Relaxed surfaces of MnSnCu2O4 (P2/m)

Miller indices refer to the conventional cell with roughly a = 5.6 Å, b = 3.2 Å, c = 6.1 Å, beta = 107.8°. A slab's termination, or an adsorbate's site, needn't be the most stable one. Unless it was free, the lattice is the bulk crystal's, which may come from another functional.

A (11-1) slab (16 Cu, 8 Mn, 32 O and 8 Sn atoms), relaxed in r2SCAN+U:
64
Lattice="6.8818 0 0 -0.5779 11.3401 0 0 0 23.5087" pbc="T T F"
O 1.222 4.769 7.229
O 4.374 10.44 7.23
O 6.54 2.103 7.275
O 2.81 7.773 7.275
Cu 3.439 0.003 7.754
Mn 6.672 0.118 7.805
Sn 1.404 2.886 7.846
Cu 6.591 5.673 7.754
Mn 2.942 5.788 7.805
Sn 4.556 8.556 7.846
Cu 4.999 2.827 7.873
Cu 1.27 8.497 7.873
O 1.893 0.916 8.143
O 5.045 6.586 8.143
O 3.392 3.573 8.336
O -0.338 9.243 8.336
O 6.493 0.091 9.931
O 1.212 3.081 9.896
O 2.763 5.762 9.931
O 4.364 8.751 9.896
Mn 1.563 0.948 10.393
Sn 3.117 3.805 10.403
Mn 4.715 6.618 10.393
Sn 6.269 9.475 10.403
Cu 4.973 0.984 10.47
Cu 6.537 3.792 10.527
Cu 1.244 6.654 10.47
Cu 2.808 9.462 10.527
O 3.438 1.87 10.953
O -0.291 7.54 10.953
O 4.966 4.543 11.055
O 1.236 10.214 11.055
O 2.7 4.096 12.454
O 5.851 9.766 12.454
O 1.076 1.099 12.556
O 4.228 6.769 12.556
Cu 6.422 1.985 13.039
Cu 1.128 4.847 12.981
Cu 2.692 7.655 13.039
Cu 4.28 10.517 12.981
Mn 2.951 2.021 13.116
Sn 4.548 4.834 13.106
Mn 6.103 7.691 13.116
Sn 0.819 10.505 13.106
O 4.903 2.878 13.578
O 6.454 5.559 13.612
O 1.173 8.548 13.578
O 2.724 11.229 13.612
O 4.274 5.067 15.173
O 0.544 10.737 15.173
O 2.621 2.053 15.366
O 5.773 7.723 15.366
Cu 6.396 0.143 15.635
Cu 2.666 5.813 15.635
Sn 3.11 0.084 15.663
Mn 4.724 2.851 15.704
Sn 6.262 5.754 15.663
Mn 0.994 8.521 15.704
Cu 1.075 2.967 15.755
Cu 4.227 8.637 15.754
O 4.856 0.867 16.233
O 1.126 6.537 16.233
O 6.443 3.87 16.279
O 2.714 9.54 16.279

A (010) slab (16 Cu, 8 Mn, 32 O and 8 Sn atoms), relaxed in r2SCAN+U with the first 32 atoms held:
64
Lattice="5.6329 0 0 1.6079 11.4811 0 0 0 25.5424" pbc="T T F"
Mn 0 0 10.358
O 1.962 1.053 10.358
Cu 1.81 2.87 10.358
O 1.659 4.688 10.358
Mn 3.62 5.741 10.358
O 5.582 6.793 10.358
Cu 5.431 8.611 10.358
O 5.279 10.428 10.358
Sn 2.816 0 11.967
O 4.574 1.031 11.967
Cu 4.627 2.87 11.967
O 4.679 4.709 11.967
Sn 0.804 5.741 11.967
O 2.562 6.772 11.967
Cu 2.614 8.611 11.967
O 2.667 10.45 11.967
Mn 0 0 13.576
O 1.962 1.053 13.576
Cu 1.81 2.87 13.576
O 1.659 4.688 13.576
Mn 3.62 5.741 13.576
O 5.582 6.793 13.576
Cu 5.431 8.611 13.576
O 5.279 10.428 13.576
Sn 2.816 0 15.185
O 4.574 1.031 15.185
Cu 4.627 2.87 15.185
O 4.679 4.709 15.185
Sn 0.804 5.741 15.185
O 2.562 6.772 15.185
Cu 2.614 8.611 15.185
O 2.667 10.45 15.185
Mn 0 0 7.345
O 1.703 1.062 7.336
O 1.918 4.678 7.336
Mn 3.62 5.741 7.345
O 5.323 6.803 7.336
O 5.538 10.419 7.336
Cu 1.81 2.87 7.459
Cu 5.431 8.611 7.459
Sn 2.816 0 8.667
Sn 0.804 5.741 8.667
O 4.575 1.068 8.824
O 4.678 4.673 8.824
O 2.563 6.808 8.824
O 2.666 10.413 8.824
Cu 4.627 2.87 8.892
Cu 2.614 8.611 8.892
Mn 0 0 16.727
O 1.936 1.063 16.716
Cu 1.81 2.87 16.651
O 1.685 4.678 16.716
Mn 3.62 5.741 16.727
O 5.556 6.803 16.716
Cu 5.431 8.611 16.651
O 5.305 10.418 16.716
Cu 4.627 2.87 17.793
Cu 2.614 8.611 17.793
O 4.715 1.083 17.974
O 4.538 4.657 17.974
O 2.703 6.824 17.974
O 2.526 10.398 17.974
Sn 2.816 0 18.477
Sn 0.804 5.741 18.477

A (100) slab (8 Cu, 4 Mn, 16 O and 4 Sn atoms), relaxed in r2SCAN+U with the first 16 atoms held:
32
Lattice="6.4357 0 0 3.2178 6.0831 0 0 0 23.3698" pbc="T T F"
O 3.218 5.739 9.997
O 6.436 5.739 9.997
Sn 1.609 0.932 10.456
Sn 4.827 0.932 10.456
Cu 3.218 3.973 10.456
Cu 6.436 3.973 10.456
O 3.218 2.208 10.914
O 6.436 2.208 10.914
O 1.609 0.54 12.456
O 4.827 0.54 12.456
Mn 3.218 1.864 13.114
Mn 6.436 1.864 13.114
Cu 4.827 4.905 13.114
Cu 8.045 4.905 13.114
O 4.827 3.187 13.772
O 8.045 3.187 13.772
O 4.827 4.853 7.466
O 8.045 4.853 7.466
Mn 3.218 5.97 7.833
Mn 6.436 5.97 7.833
Cu 4.827 3.136 8.015
Cu 8.045 3.136 8.015
O 1.609 1.323 8.428
O 4.827 1.323 8.428
O 3.218 1.524 15.455
O 6.436 1.524 15.455
Sn 1.609 2.889 15.768
Sn 4.827 2.889 15.768
Cu 3.218 5.811 15.788
Cu 6.436 5.811 15.788
O 3.218 4.065 16.331
O 6.436 4.065 16.331

A (31-1) slab (28 Cu, 14 Mn, 56 O and 14 Sn atoms), relaxed in r2SCAN+U:
112
Lattice="6.8818 0 0 -1.4412 18.6504 0 0 0 24.1965" pbc="T T F"
Sn 4.664 7.09 7.123
Sn 3.943 16.416 7.123
Mn 1.613 2.164 7.477
O 3.433 3.053 7.549
Mn 0.893 11.49 7.476
O 2.713 12.378 7.548
O 6.675 1.387 7.625
O 2.677 6.054 7.577
O 5.955 10.713 7.625
O 1.956 15.38 7.578
Cu 5.057 2.204 7.709
O -0.26 8.003 7.669
Cu 4.337 11.53 7.709
O -0.981 17.329 7.67
Cu 1.222 7.053 7.837
Cu 0.501 16.378 7.838
Sn 3.145 4.599 8.836
O 5 5.534 8.764
Sn 2.425 13.925 8.836
O 4.28 14.859 8.763
O 4.322 8.306 8.866
Mn -0.65 9.311 8.913
O 3.601 17.631 8.866
Mn -1.371 18.636 8.914
Cu -0.333 4.608 8.979
Cu -1.054 13.933 8.979
O 1.241 3.673 9.051
Cu 2.827 9.279 9.101
O 0.52 12.998 9.051
Cu 2.106 18.605 9.101
O 2.029 0.946 9.159
O 1.309 10.271 9.158
Mn 4.741 6.93 10.388
Mn 4.021 16.255 10.388
O 6.609 1.33 10.54
Cu 5.037 2.289 10.481
O 3.495 3.282 10.541
Cu 1.29 6.961 10.51
O -0.223 8.059 10.54
O 5.889 10.656 10.54
Cu 4.317 11.615 10.481
O 2.775 12.607 10.541
Cu 0.57 16.286 10.511
O -0.943 17.384 10.541
Sn 1.618 2.327 10.578
O 2.762 5.827 10.572
Sn 0.898 11.652 10.578
O 2.041 15.152 10.573
O 1.941 0.944 12.114
O 1.224 3.63 12.087
Cu -0.289 4.651 12.098
Mn 3.152 4.651 12.098
O 5.08 5.672 12.11
O 4.363 8.358 12.082
Sn -0.649 9.314 12.098
Cu 2.792 9.314 12.098
O 1.221 10.27 12.114
O 0.504 12.956 12.086
Cu -1.01 13.976 12.098
Mn 2.431 13.976 12.098
O 4.358 14.997 12.11
O 3.642 17.683 12.082
Sn -1.37 18.639 12.099
Cu 2.071 18.639 12.098
O 3.542 3.476 13.624
Sn 4.686 6.976 13.618
O 2.821 12.801 13.624
Sn 3.965 16.301 13.618
O 6.527 1.243 13.657
Cu 5.014 2.341 13.687
O 2.809 6.02 13.656
Cu 1.267 7.014 13.715
O -0.306 7.972 13.656
O 5.806 10.569 13.656
Cu 4.293 11.667 13.685
O 2.088 15.345 13.656
Cu 0.546 16.338 13.715
O -1.027 17.297 13.657
Mn 1.563 2.372 13.809
Mn 0.842 11.698 13.808
O 4.275 8.357 15.038
O 3.554 17.682 15.038
Cu 3.477 0.023 15.096
O 5.063 5.63 15.145
Cu 2.757 9.348 15.095
O 4.342 14.955 15.145
Cu -0.245 4.695 15.217
Cu -0.965 14.02 15.217
O 1.982 0.997 15.331
Mn -0.648 9.317 15.283
O 1.262 10.322 15.33
Mn -1.369 18.642 15.284
O 1.304 3.768 15.433
Sn 3.159 4.703 15.361
O 0.583 13.094 15.433
Sn 2.438 14.028 15.361
Cu 5.082 2.25 16.359
Cu 4.362 11.575 16.359
O 6.564 1.299 16.527
Cu 1.247 7.098 16.487
O 5.843 10.624 16.527
Cu 0.526 16.423 16.488
O 3.627 3.248 16.619
O 2.871 6.249 16.648
O -0.371 7.915 16.571
O 2.907 12.573 16.619
O 2.15 15.574 16.648
O -1.092 17.24 16.572
Mn 4.691 7.138 16.72
Mn 3.97 16.463 16.72
Sn 1.64 2.212 17.073
Sn 0.92 11.537 17.073
